Relaxed structures: Mg3MoN3

Films of Mg3MoN3 with (001) faces were cut to different thicknesses. Each has the bulk's composition, and bare surfaces. Indices refer to the conventional cell of the ordered crystal (Cmcm). The in-plane lattice was held at the bulk's, and all atoms relaxed.

The (001) surface of Mg3MoN3 (Cmcm), 4.4 Å film, relaxed in r2SCAN:
14
Lattice="6.0426 0.0059 0 -0.2374 6.0379 0 0 0 15.2195" pbc="T T F"
N 0.851 2.345 6.364
N 3.496 5.099 6.364
Mg 5.39 0.633 6.489
Mg 2.25 0.751 6.548
Mg 5.146 3.766 6.548
Mo 1.99 3.899 6.619
N 0.609 5.225 6.626
N 5.196 0.819 8.594
Mo 3.815 2.145 8.601
Mg 0.66 2.278 8.671
Mg 3.555 5.293 8.671
Mg 0.415 5.411 8.731
N 2.309 0.945 8.855
N 4.954 3.698 8.855

The (001) surface of Mg3MoN3 (Cmcm), 4.4 Å film, relaxed in PBEsol:
14
Lattice="6.0269 -0.0005 0 -0.2432 6.022 0 0 0 15.2195" pbc="T T F"
N 0.848 2.34 6.358
N 3.48 5.08 6.358
Mg 5.371 0.63 6.481
Mg 2.258 0.761 6.545
Mg 5.114 3.735 6.545
Mo 1.97 3.896 6.618
N 0.601 5.211 6.618
N 5.183 0.81 8.602
Mo 3.813 2.126 8.602
Mg 0.669 2.286 8.674
Mg 3.526 5.261 8.674
Mg 0.413 5.392 8.739
N 2.304 0.941 8.862
N 4.936 3.682 8.862

The (001) surface of Mg3MoN3 (Cmcm), 6.7 Å film, relaxed in r2SCAN:
21
Lattice="6.0426 0.0059 0 -0.2374 6.0379 0 0 0 17.4389" pbc="T T F"
N 0.857 2.367 6.385
Mo 1.874 4.01 6.403
N 3.475 5.093 6.385
Mg 5.352 0.669 6.513
Mg 2.296 0.83 6.532
Mg 5.069 3.717 6.532
N 0.566 5.266 6.476
N 5.282 0.736 8.719
N 2.358 0.886 8.719
Mo 3.902 2.062 8.719
Mg 0.78 2.32 8.719
N 5.015 3.652 8.719
Mg 3.518 5.172 8.719
Mg 0.509 5.321 8.719
Mg 5.352 0.669 10.926
Mg 2.296 0.83 10.907
Mg 5.069 3.717 10.907
Mo 1.874 4.01 11.036
N 0.566 5.266 10.963
N 0.857 2.367 11.054
N 3.475 5.093 11.054

The (001) surface of Mg3MoN3 (Cmcm), 6.7 Å film, relaxed in PBEsol:
21
Lattice="6.0269 -0.0005 0 -0.2432 6.022 0 0 0 17.4389" pbc="T T F"
N 0.854 2.358 6.376
Mo 1.868 3.995 6.419
N 3.462 5.074 6.376
Mg 5.335 0.664 6.507
Mg 2.297 0.827 6.525
Mg 5.05 3.693 6.525
N 0.559 5.252 6.468
N 5.261 0.736 8.719
N 2.347 0.882 8.719
Mo 3.888 2.054 8.719
Mg 0.785 2.331 8.719
N 4.997 3.641 8.719
Mg 3.486 5.143 8.719
Mg 0.503 5.305 8.719
Mg 5.335 0.664 10.932
Mg 2.297 0.827 10.914
Mg 5.05 3.693 10.914
Mo 1.868 3.995 11.019
N 0.559 5.252 10.97
N 0.854 2.358 11.063
N 3.462 5.074 11.063

The (001) surface of Mg3MoN3 (Cmcm), 8.9 Å film, relaxed in r2SCAN:
28
Lattice="6.0426 0.0059 0 -0.2374 6.0379 0 0 0 19.6584" pbc="T T F"
N 0.844 2.353 6.377
N 3.488 5.105 6.377
Mg 5.374 0.648 6.543
Mg 2.26 0.783 6.546
Mg 5.114 3.754 6.546
Mo 1.931 3.955 6.518
N 0.597 5.237 6.567
Mo 3.798 2.162 8.622
N 5.21 0.805 8.7
N 2.334 0.893 8.728
Mg 0.709 2.294 8.73
N 5.007 3.676 8.728
Mg 3.542 5.243 8.73
Mg 0.466 5.362 8.768
Mg 5.339 0.682 10.891
Mg 2.263 0.801 10.928
N 0.798 2.368 10.931
Mg 5.096 3.75 10.928
N 3.471 5.151 10.931
Mo 2.008 3.882 11.036
N 0.595 5.238 10.959
N 5.209 0.807 13.091
Mo 3.874 2.089 13.141
Mg 0.691 2.289 13.112
Mg 3.546 5.261 13.112
Mg 0.432 5.395 13.115
N 2.317 0.938 13.281
N 4.961 3.691 13.281

The (001) surface of Mg3MoN3 (Cmcm), 8.9 Å film, relaxed in PBEsol:
28
Lattice="6.0269 -0.0005 0 -0.2432 6.022 0 0 0 19.6584" pbc="T T F"
N 0.844 2.347 6.372
N 3.473 5.084 6.372
Mg 5.354 0.646 6.531
Mg 2.267 0.788 6.537
Mg 5.088 3.725 6.537
Mo 1.917 3.948 6.527
N 0.586 5.226 6.551
Mo 3.79 2.148 8.63
N 5.19 0.803 8.697
N 2.323 0.887 8.726
Mg 0.716 2.302 8.726
N 4.991 3.664 8.726
Mg 3.512 5.213 8.726
Mg 0.462 5.345 8.764
Mg 5.322 0.677 10.894
Mg 2.272 0.808 10.933
N 0.793 2.357 10.932
Mg 5.067 3.719 10.933
N 3.46 5.135 10.932
Mo 1.994 3.873 11.028
N 0.594 5.218 10.961
N 5.198 0.796 13.107
Mo 3.867 2.074 13.132
Mg 0.696 2.296 13.121
Mg 3.517 5.234 13.121
Mg 0.43 5.376 13.128
N 2.311 0.937 13.287
N 4.94 3.675 13.287

The (001) surface of Mg3MoN3 (Cmcm), 11.1 Å film, relaxed in r2SCAN:
35
Lattice="6.0426 0.0059 0 -0.2374 6.0379 0 0 0 21.8778" pbc="T T F"
N 0.837 2.379 6.375
Mo 1.867 4.017 6.439
N 3.462 5.112 6.375
Mg 5.341 0.68 6.511
Mg 2.265 0.83 6.538
Mg 5.067 3.747 6.538
N 0.554 5.278 6.5
N 5.223 0.793 8.722
N 2.342 0.883 8.698
Mo 3.839 2.123 8.696
Mg 0.735 2.299 8.714
N 5.017 3.668 8.698
Mg 3.537 5.216 8.714
Mg 0.483 5.346 8.751
Mg 5.378 0.644 10.939
Mg 2.285 0.761 10.939
N 0.825 2.331 10.939
Mg 5.136 3.73 10.939
Mo 2.058 3.833 10.939
N 3.509 5.125 10.939
N 0.645 5.19 10.939
Mg 0.483 5.346 13.127
N 5.223 0.793 13.156
N 2.342 0.883 13.18
Mo 3.839 2.123 13.182
Mg 0.735 2.299 13.164
N 5.017 3.668 13.18
Mg 3.537 5.216 13.164
Mg 2.265 0.83 15.339
Mg 5.067 3.747 15.339
Mg 5.341 0.68 15.367
Mo 1.867 4.017 15.439
N 0.554 5.278 15.378
N 0.837 2.379 15.503
N 3.462 5.112 15.503

The (001) surface of Mg3MoN3 (Cmcm), 11.1 Å film, relaxed in PBEsol:
35
Lattice="6.0269 -0.0005 0 -0.2432 6.022 0 0 0 21.8778" pbc="T T F"
N 0.838 2.369 6.363
N 3.451 5.089 6.363
Mg 5.325 0.674 6.505
Mg 2.271 0.827 6.527
Mg 5.049 3.719 6.527
Mo 1.863 3.999 6.463
N 0.55 5.26 6.495
N 5.202 0.791 8.718
N 2.329 0.88 8.697
Mo 3.82 2.119 8.694
Mg 0.735 2.305 8.71
N 4.998 3.659 8.697
Mg 3.51 5.195 8.71
Mg 0.475 5.332 8.749
Mg 5.358 0.642 10.939
Mg 2.289 0.764 10.939
N 0.823 2.32 10.939
Mg 5.113 3.703 10.939
Mo 2.046 3.823 10.939
N 3.498 5.106 10.939
N 0.643 5.171 10.939
Mg 0.475 5.332 13.129
N 5.202 0.791 13.16
N 2.329 0.88 13.181
Mo 3.82 2.119 13.184
Mg 0.735 2.305 13.168
N 4.998 3.659 13.181
Mg 3.51 5.195 13.168
Mg 5.325 0.674 15.373
Mg 2.271 0.827 15.351
Mg 5.049 3.719 15.351
Mo 1.863 3.999 15.415
N 0.55 5.26 15.383
N 0.838 2.369 15.515
N 3.451 5.089 15.515
